Relaxed structures: Fdd2 Ag2O3(010) on R-3m CdCN2(01-12)

2 cells of Ag2O3(010) on 2 of CdCN2(01-12), with [001] along [2-1-10]; the film is strained by +0.6% and −2.4% in the plane and +1.2% along its normal. The learned potential PET-MAD placed the film on the substrate, for up to three pairs of terminations. DFT then relaxed up to 6 Å on each side of the interface, with the rest of the substrate held and the rest of the film rigid, and the same atoms of each slab alone.

The interface (28 Ag, 14 C, 14 Cd, 28 N and 42 O atoms), relaxed in r2SCAN+rVV10:
126
Lattice="3.5329 0 0 0 10.5452 0 0 0 56" pbc="T T F"
N 1.77 1.879 7.528
N 1.77 7.151 7.528
C 1.769 0.704 7.84
C 1.769 5.977 7.84
Cd 0.003 3.27 7.927
Cd 0.003 8.543 7.927
N 1.769 4.783 8.177
N 1.769 10.055 8.177
N 3.532 3.132 10.279
N 3.532 8.405 10.279
Cd 1.765 4.621 10.616
Cd 1.765 9.894 10.616
C 0 1.978 10.687
C 0 7.251 10.687
N 0.001 0.822 11.094
N 0.001 6.094 11.094
N 1.766 4.309 12.976
N 1.766 9.581 12.976
Cd 0 0.538 13.452
C 1.766 3.175 13.452
Cd 0 5.811 13.452
C 1.766 8.447 13.452
N 1.766 2.04 13.928
N 1.766 7.313 13.928
N 0 0.22 15.798
N 0 5.492 15.798
Cd 1.766 1.722 16.274
C 0 4.358 16.274
Cd 1.766 6.994 16.274
C 0 9.631 16.274
N 0 3.224 16.749
N 0 8.496 16.749
N 1.766 1.403 18.619
N 1.766 6.676 18.619
C 1.766 0.269 19.095
Cd 0 2.905 19.095
C 1.766 5.542 19.095
Cd 0 8.178 19.095
N 1.766 4.407 19.571
N 1.766 9.68 19.571
N 3.485 2.538 21.411
N 0.055 7.886 21.401
C 0.024 6.73 21.843
C 3.512 1.427 21.943
Cd 1.765 4.119 21.907
Cd 1.778 9.381 21.945
N 3.523 5.598 22.296
N 0.009 0.328 22.496
N 1.393 3.385 24.054
N 2.236 8.601 24.116
C 1.385 2.325 24.61
C 2.539 7.567 24.645
N 1.363 1.275 25.31
N 2.797 6.538 25.327
Cd 3.136 10.373 25.273
Cd 0.948 5.069 25.542
O 2.31 3.678 26.747
O 0.416 8.875 26.747
Ag 1.048 2.158 27.242
Ag 2.623 7.435 27.25
O 3.24 0.739 27.614
O 1.351 5.972 27.723
Ag 0.85 9.88 28.425
Ag 2.644 4.622 28.461
O 0.486 3.167 28.937
O 2.202 8.441 28.96
O 1.339 0.524 30.002
O 3.085 5.805 30.042
Ag 3.524 1.975 30.501
Ag 1.731 7.254 30.517
O 2.283 3.361 31.105
O 0.497 8.645 31.118
Ag 3.502 4.762 31.723
Ag 1.739 10.037 31.711
O 3.098 0.937 32.176
O 1.332 6.21 32.176
O 0.45 3.574 33.292
O 2.216 8.846 33.292
Ag 2.62 2.125 33.752
Ag 0.853 7.398 33.752
O 1.384 0.728 34.361
O 3.151 6 34.361
Ag 0.852 4.603 34.975
Ag 2.618 9.876 34.975
O 2.209 3.15 35.439
O 0.442 8.423 35.439
O 3.092 0.514 36.556
O 1.326 5.787 36.556
Ag 1.732 1.964 37.018
Ag 3.499 7.237 37.018
O 0.503 3.362 37.633
O 2.269 8.635 37.633
Ag 1.734 4.761 38.242
Ag 3.501 10.034 38.242
O 1.332 0.937 38.701
O 3.098 6.21 38.701
O 2.216 3.574 39.817
O 0.45 8.846 39.817
Ag 0.853 2.125 40.276
Ag 2.62 7.398 40.276
O 3.151 0.728 40.886
O 1.384 6 40.886
Ag 2.618 4.603 41.5
Ag 0.852 9.876 41.5
O 0.442 3.15 41.964
O 2.209 8.423 41.964
O 1.326 0.514 43.081
O 3.092 5.787 43.081
Ag 3.472 1.944 43.539
Ag 1.705 7.216 43.539
O 2.246 3.352 44.125
O 0.48 8.624 44.125
Ag 3.499 4.734 44.759
Ag 1.733 10.006 44.759
O 3.091 0.916 45.254
O 1.324 6.189 45.254
O 0.542 3.538 46.255
O 2.309 8.81 46.255
Ag 2.705 2.179 46.853
Ag 0.938 7.451 46.853
O 1.524 0.765 47.719
O 3.29 6.037 47.719
Ag 1.202 4.712 47.969
Ag 2.969 9.984 47.969
O 2.593 3.394 48.419
O 0.827 8.667 48.419

The strained slab of Fdd2 Ag2O3(010) alone (28 Ag and 42 O atoms), relaxed in r2SCAN+rVV10:
70
Lattice="3.5329 0 0 0 10.5452 0 0 0 35.84" pbc="T T F"
O 2.544 3.356 7.143
O 0.777 8.629 7.143
Ag 1.173 2.038 7.614
Ag 2.939 7.311 7.614
O 3.31 0.694 7.913
O 1.544 5.967 7.913
Ag 2.746 4.545 8.699
Ag 0.98 9.817 8.699
O 0.569 3.193 9.31
O 2.335 8.465 9.31
O 1.359 0.514 10.295
O 3.126 5.787 10.295
Ag 0.03 1.972 10.811
Ag 1.796 7.245 10.811
O 2.32 3.348 11.433
O 0.554 8.621 11.433
Ag 0.009 4.758 11.999
Ag 1.776 10.031 11.999
O 3.129 0.926 12.468
O 1.363 6.199 12.468
O 0.481 3.563 13.584
O 2.247 8.835 13.584
Ag 2.651 2.115 14.044
Ag 0.885 7.387 14.044
O 1.415 0.717 14.653
O 3.182 5.989 14.653
Ag 0.883 4.592 15.268
Ag 2.649 9.865 15.268
O 2.24 3.139 15.731
O 0.474 8.412 15.731
O 3.123 0.504 16.848
O 1.357 5.776 16.848
Ag 1.764 1.954 17.31
Ag 3.53 7.226 17.31
O 0.534 3.351 17.925
O 2.301 8.624 17.925
Ag 1.766 4.75 18.535
Ag 3.532 10.023 18.535
O 1.363 0.926 18.993
O 3.129 6.199 18.993
O 2.247 3.563 20.109
O 0.481 8.835 20.109
Ag 0.885 2.115 20.568
Ag 2.651 7.387 20.568
O 3.182 0.717 21.178
O 1.415 5.989 21.178
Ag 2.649 4.592 21.792
Ag 0.883 9.865 21.792
O 0.474 3.139 22.256
O 2.24 8.412 22.256
O 1.357 0.504 23.373
O 3.123 5.776 23.373
Ag 3.503 1.933 23.831
Ag 1.737 7.205 23.831
O 2.278 3.341 24.417
O 0.511 8.613 24.417
Ag 3.531 4.723 25.051
Ag 1.764 9.995 25.051
O 3.122 0.905 25.546
O 1.356 6.178 25.546
O 0.574 3.527 26.547
O 2.34 8.799 26.547
Ag 2.736 2.168 27.145
Ag 0.97 7.44 27.145
O 1.555 0.754 28.011
O 3.322 6.026 28.011
Ag 1.234 4.701 28.261
Ag 3 9.973 28.261
O 2.625 3.383 28.711
O 0.858 8.656 28.711
